Computed properties of K3TeO4F (P-43m)

K3TeO4F was modelled from Tl3TeO4F (P-43m; itself a constructed crystal) by replacing Tl by K.

Method
r2SCAN: meta-GGA DFT (VASP), gave the structure
HSE06: hybrid DFT (VASP), at the r2SCAN geometry
PBEsol: plane-wave DFT (VASP), relaxed for itself
SevenNet-0: machine-learned potential, relaxed for itself

Computing times, on virtual CPUs of a shared Intel Xeon server
Method | k-points | One run
r2SCAN (VASP) | 6×6×6 | 2.7 min on 2 CPUs
PBEsol (VASP) | 6×6×6 | 2 min on 1 CPU
HLE17 (VASP) | 6×6×6 | 7 min on 1 CPU
revTPSS (VASP) | 6×6×6 | 12 min on 1 CPU
HSE06 (VASP) | 3×3×3 | 3.7 min on 4 CPUs
HSE06+BSE (VASP) | 5×5×5 | 7.7 min on 16 CPUs
SevenNet-0 | n/a | under 1 s on 1 CPU
One run is the wall time to compute the 9-atom cell from scratch, at fixed geometry with those k-points, plus any analysis of its bands, orbitals and charges, which differs between methods. The time of a method with +BSE in its name includes its semilocal bands and screening, but not the run whose gap it borrows.

Spin-orbit coupling is left out of the properties listed below, though the crystal holds Te. A review of the runs doubts the band gap from revTPSS (VASP), as the smearing may have much effect on the result.

Structure
The crystal is cubic, P-43m (No. 215), with a = 5.662 Å. Its sites are O 4e (0.186, 0.186, 0.186); F 1b (1/2, 1/2, 1/2); Te 1a (0, 0, 0); K 3c (0, 1/2, 1/2). K has 2 F at 2.83 and 4 O at 2.73 Å; Te has 4 O at 1.82 Å.

Properties
Property | r2SCAN | HSE06 | PBEsol | SevenNet-0
Band gap (eV) | 3.66 | 5.04 | 2.93 | n/a
Formation energy (eV/atom) | −1.855 | n/a | −1.721 | −1.734
Volume per atom (Å³) | 20.16 | n/a | 20.13 | 21.22
Bulk modulus (GPa) | n/a | n/a | n/a | 24
Harmonic-mean electron mass (m_e) | 0.759 | n/a | 0.780 | n/a

In r2SCAN the gap is direct; the valence edge is mainly F p; the conduction edge is mainly O p. HLE17 in the program VASP disagrees on the harmonic-mean electron mass, giving 1.506 m_e. Excitons were added by the Bethe-Salpeter equation (HSE06+BSE, in VASP), on r2SCAN bands moved rigidly to the gap of HSE06. In tests, such excitons' binding energies lay 10 to 90% above those of published calculations. The ions are held still. In a polar crystal their screening weakens the real binding, at times severalfold if it is well under 1 eV. HSE06's gap is often 1 to 3 eV too narrow in a wide-gap crystal, and about 1 eV in a thin film, which puts the excitons too low by as much, and an index up to 15% too high. In HSE06+BSE, the lowest direct exciton's binding energy is 2.84 eV and the lowest bright exciton's energy is 3.29 eV. The binding energy counts from the smallest direct gap, and that exciton is dark or weak.

Stability
At 0 K, SevenNet-0 finds no imaginary vibration in a supercell of 72 atoms.